Relaxed structures: P43212 Y2Ge2O7(001) on F-43m CdTe(100)

1 cell of Y2Ge2O7(001) on 2 of CdTe(100), with [010] along [001]; the film is strained by −4.0% and −4.0% in the plane and +2.5% along its normal. The learned potential PET-MAD placed the film on the substrate, for up to three pairs of terminations. DFT then relaxed up to 6 Å on each side of the interface, with the rest of the substrate held and the rest of the film rigid, and the same atoms of each slab alone.

The interface (14 Cd, 12 Ge, 42 O, 14 Te and 12 Y atoms), relaxed in r2SCAN+rVV10:
94
Lattice="4.6152 4.6152 0 -4.6152 4.6152 0 0 0 56" pbc="T T F"
Te -0.024 2.299 6.565
Cd 0.002 0.595 8.635
Cd 0.013 4.02 8.626
Te -2.304 4.622 10.149
Te 2.309 4.622 10.161
Cd -2.283 6.926 11.805
Cd 2.286 6.935 11.807
Te 0 2.308 13.427
Te 0 6.923 13.427
Cd 0 0 15.059
Cd 0 4.615 15.059
Te -2.308 4.615 16.69
Te 2.308 4.615 16.69
Cd -2.308 2.308 18.322
Cd 2.308 2.308 18.322
Te 0 2.308 19.954
Te 0 6.923 19.954
Cd 0 0 21.586
Cd 0 4.615 21.586
Te -2.308 4.615 23.217
Te 2.308 4.615 23.217
Cd 2.287 6.919 24.8
Cd 2.135 2.326 24.887
Te 0.006 7.189 26.407
Te -0.137 1.978 26.509
Cd -0.085 4.624 27.337
O 1.545 3.804 28.689
Cd 0.878 7.724 29.065
O 4.178 4.693 29.642
Y 0.241 2.241 29.793
Ge 2.445 4.695 29.875
Te -1.499 5.099 29.876
O 2.321 6.449 30.054
O 1.79 3.639 31.236
O -0.209 1.884 31.923
O 0.27 8.214 32.266
Y -2.035 3.049 32.62
O 1.479 5.853 32.844
Ge 0.394 0.594 32.916
Ge 1.374 4.135 32.912
Y -0.736 6.442 33.023
O -2.509 5.222 33.056
O -0.262 4.133 33.548
O 2.374 3.198 33.928
O -0.402 0.775 34.475
O -2.213 2.89 34.95
O -0.261 6.685 35.291
Y -0.805 4.347 35.887
O -2.57 5.534 35.994
Ge 1.363 6.613 35.989
Ge 0.331 0.998 36.059
O 1.377 4.9 36.057
Y 2.612 3.146 36.163
O 0.303 2.621 36.741
O 4.011 4.607 37.085
O 1.551 7.299 37.612
O -0.96 4.519 38.15
O -1.736 7.211 38.471
Y 0.517 3.145 39.06
O 1.705 4.909 39.167
O -3.544 5.576 39.232
Ge -1.831 5.591 39.162
Ge 1.785 6.623 39.232
Y 3.932 4.341 39.337
O -1.207 2.034 39.916
O 0.778 7.558 40.258
O -1.143 5.402 40.783
O 0.691 3.302 41.324
O 3.385 4.074 41.646
Y -0.68 1.821 42.233
Ge 1.765 4.171 42.336
O -3.531 5.251 42.342
Ge -1.817 5.168 42.405
O 1.75 5.884 42.402
Y 0.517 7.638 42.511
O -1.791 3.546 43.089
O -0.854 6.159 43.428
O 1.663 3.552 43.993
O -0.766 1.411 44.403
O 0.276 8.066 44.895
O -2.606 5.226 45.25
Y -1.984 3.019 45.32
Ge 0.299 0.527 45.424
Ge 1.423 4.243 45.612
Y -0.862 6.294 45.768
O -0.247 4.034 46.009
O 1.426 5.949 45.968
O 2.617 3.483 46.622
O -0.073 1.173 47.015
O -1.857 5.758 47.99
Ge -3.611 5.6 48.482
Y 2.914 3.201 48.751
O 0.263 8.758 49.093
O 1.023 2.46 49.428

The strained slab of P43212 Y2Ge2O7(001) alone (12 Ge, 42 O and 12 Y atoms), relaxed in r2SCAN+rVV10:
66
Lattice="4.6152 4.6152 0 -4.6152 4.6152 0 0 0 33.6" pbc="T T F"
O 3.258 4.852 6.579
O 0.324 4.114 6.928
Y -0.626 2.141 7.241
Ge 1.788 4.845 7.529
O 1.942 6.601 8.023
O 1.991 3.78 8.994
O -0.318 1.842 9.373
O -2.477 5.253 10.035
O 0.221 8.2 10.002
Y -2.135 2.964 10.232
Ge 0.433 0.644 10.384
Ge 1.324 4.13 10.579
Y -0.799 6.465 10.691
O 1.406 5.841 10.769
O -0.368 4.109 11.097
O 2.193 3.051 11.6
O -0.264 0.877 12
O -2.23 2.942 12.569
O -0.27 6.692 12.93
Y -0.794 4.353 13.489
O -2.559 5.54 13.596
Ge 1.373 6.62 13.591
Ge 0.342 1.004 13.661
O 1.387 4.906 13.659
Y 2.622 3.153 13.765
O 0.314 2.627 14.343
O 4.021 4.614 14.687
O 1.561 7.306 15.213
O -0.95 4.525 15.752
O -1.725 7.217 16.073
Y 0.528 3.151 16.662
O 1.716 4.916 16.769
O -3.534 5.582 16.834
Ge -1.821 5.597 16.764
Ge 1.795 6.629 16.834
Y 3.942 4.348 16.939
O -1.197 2.04 17.518
O 0.788 7.564 17.86
O -1.133 5.409 18.385
O 0.702 3.308 18.925
O 3.395 4.081 19.247
Y -0.67 1.827 19.835
Ge 1.776 4.177 19.938
O -3.52 5.257 19.944
Ge -1.807 5.175 20.007
O 1.76 5.89 20.003
Y 0.527 7.645 20.113
O -1.781 3.552 20.691
O -0.844 6.165 21.029
O 1.673 3.558 21.595
O -0.756 1.417 22.005
O 0.287 8.073 22.497
Y -1.974 3.025 22.921
O -2.596 5.232 22.852
Ge 0.309 0.533 23.026
Ge 1.434 4.249 23.214
Y -0.852 6.301 23.37
O -0.236 4.04 23.611
O 1.437 5.955 23.57
O 2.628 3.49 24.224
O -0.063 1.179 24.616
O -1.846 5.764 25.592
Ge -3.601 5.606 26.084
Y 2.924 3.207 26.353
O 0.273 8.765 26.694
O 1.033 2.466 27.03

The interface (14 Cd, 12 Ge, 42 O, 14 Te and 12 Y atoms), relaxed in r2SCAN+rVV10:
94
Lattice="4.6152 4.6152 0 -4.6152 4.6152 0 0 0 56" pbc="T T F"
Te -0.323 2.311 7.049
Cd 2.305 2.304 7.013
Te 0.319 6.923 7.045
Cd 0 0.001 8.725
Cd 0 4.618 8.729
Te -2.309 4.63 10.376
Te 2.308 4.602 10.375
Cd -2.308 2.308 12.001
Cd 2.308 2.308 12.001
Te 0 2.308 13.632
Te 0 6.923 13.632
Cd 0 0 15.264
Cd 0 4.615 15.264
Te -2.308 4.615 16.896
Te 2.308 4.615 16.896
Cd -2.308 2.308 18.528
Cd 2.308 2.308 18.528
Te 0 2.308 20.159
Te 0 6.923 20.159
Cd 0 0 21.791
Cd 0 4.615 21.791
Te 2.3 4.508 23.435
Te -2.302 4.683 23.394
Cd 2.299 6.924 24.854
Cd -2.352 6.848 25.223
Te 0.107 7.116 26.611
Te -0.173 2.194 26.704
Cd 0.59 4.675 27.712
O 2.388 3.985 28.727
Y -0.041 0.054 29.076
O -2.608 5.505 29.119
Ge -2.068 7.078 29.642
O -0.328 7.256 29.995
O 1.397 2.701 31.003
O 4.136 4.991 31.268
O 1.243 5.522 31.919
O -1.71 2.829 31.962
Y 0.621 7.792 32.18
Ge 2.928 5.729 32.282
Ge 1.771 1.993 32.571
Y -0.487 4.494 32.626
O -1.128 6.696 32.678
O -2.85 4.92 33.072
O 0.679 2.863 33.566
O 3.145 5.048 33.921
O 0.572 7.682 34.51
O -0.278 5.024 34.866
Y -2.622 4.496 35.431
O -1.436 2.731 35.538
Ge -0.356 6.663 35.533
Ge 3.26 5.632 35.603
O -2.069 6.677 35.601
Y 0.792 3.297 35.707
O 0.267 0.989 36.285
O 2.253 4.697 36.629
O 0.33 6.851 37.155
O -2.45 4.34 37.694
O 0.241 3.565 38.015
Y 0.791 1.203 38.604
Ge -1.378 3.469 38.706
O -2.06 7.006 38.71
O -1.393 1.756 38.776
Ge -0.346 7.086 38.776
Y 1.987 4.617 38.881
O -0.32 8.709 39.46
O 0.589 6.078 39.801
O -1.567 4.157 40.327
O 0.948 1.377 40.867
O 1.72 4.071 41.189
Y 4.083 4.62 41.777
O -1.719 1.77 41.885
Ge 1.817 2.451 41.88
Ge -1.801 3.484 41.949
O -1.085 7.051 41.945
Y 0.669 5.817 42.054
O -3.423 3.51 42.632
O -0.81 4.446 42.971
O 1.198 2.348 43.536
O 3.672 4.534 43.946
O 1.097 5.577 44.439
O -1.743 2.694 44.794
Y 0.665 7.932 44.863
Ge 2.788 5.599 44.968
Ge 1.889 2.109 45.156
Y -0.675 4.439 45.312
O -1.02 6.727 45.511
O -2.935 5.054 45.552
O 1.129 3.303 46.166
O 3.434 5.227 46.558
O -1.212 3.444 47.534
Ge -1.369 1.689 48.026
Y 0.847 3.599 48.295
O 1.789 5.564 48.636
O 0.106 1.708 48.971
